Ti3TaZn2 (P-3m1)

This crystal was modelled from Ti3TaSn2 (P-3m1; itself a constructed crystal) by replacing Sn by Zn.

How was it computed?
The geometry is from r2SCAN (500 eV cutoff) under symmetry constraints. Values from the hybrid HSE06 follow a separate relaxation.

Computing times, on virtual CPUs of a shared AMD EPYC server
Method | k-points | One run
r2SCAN | 9×9×6 | 36 s on 1 CPU
r2SCAN+SOC | 9×9×6 | 52 s on 1 CPU
HSE06 | 7×7×5 | 50 s on 2 CPUs
One run is the wall time to compute the 6-atom cell from scratch, at fixed geometry with those k-points, plus any analysis of its bands, orbitals and charges, which differs between methods.

The plasma energy is the unscreened one, from the bands' slopes on the Fermi surface, which was sampled on a fine grid of its own, and not on the k-mesh. It is not the plasmon's energy, which is shifted by transitions between bands. Among metals that have been measured, Drude fits to optical data mostly come within 10% of such values for simple and noble metals. They are up to about 40% lower for transition metals and their compounds, and lower still for strongly correlated ones. The mean over directions is a root mean square. Spin-orbit coupling can matter with Ta: in tests on metals with 5d elements, it lowered the plasma energy by 5% typically and 17% at most. The product ρλ of resistivity and mean free path follows from the Fermi surface alone, which was sampled on a fine grid of its own, and not on the k-mesh. It assumes one mean free path λ for all electrons, and gives neither ρ nor λ by itself. The smaller it is, the less resistivity a thin film's or wire's surfaces add. As a guide to real films it is rough: among metals that have been measured, fits to resistivity against thickness match it for some, and are larger for most, at times tenfold. The mean over directions is a harmonic one. Spin-orbit coupling can matter with Ta: in tests on W and Pt, it raised ρλ by 10 to 25%. HSE06 tends to make a metal's bands too wide and its moments too large, so a GGA is often nearer to measurement.

What does the calculation predict?
Property | Method and value
Formation energy (eV/atom) | r2SCAN gives −0.106, HSE06 gives −0.039
Volume per atom (Å³) | r2SCAN gives 16.00, HSE06 gives 16.12
Drude plasma energy (mean over directions), in eV | r2SCAN gives 2.99
Resistivity times mean free path, ρλ (mean over directions), in 10⁻¹⁶ Ω m² | r2SCAN gives 12.4

It has no band gap in r2SCAN, and the states at the Fermi level are mainly Ti d. It has none in HSE06 either.

What is known of its stability?
At 0 K, r2SCAN finds no imaginary vibration in a supercell of 108 atoms, though HSE06 finds it unstable, with imaginary vibration at the zone centre (down to 51i cm⁻¹).

Where are the atoms?
The crystal is trigonal (P-3m1). Its primitive cell in fractional coordinates:
a, b, c = 4.504, 4.504, 5.465 Å; α, β, γ = 90°, 90°, 120°
Ti 0 0 0
Ti 0.3333 0.6667 0.2716
Ti 0.6667 0.3333 0.7284
Zn 0.3333 0.6667 0.7673
Zn 0.6667 0.3333 0.2327
Ta 0 0 0.5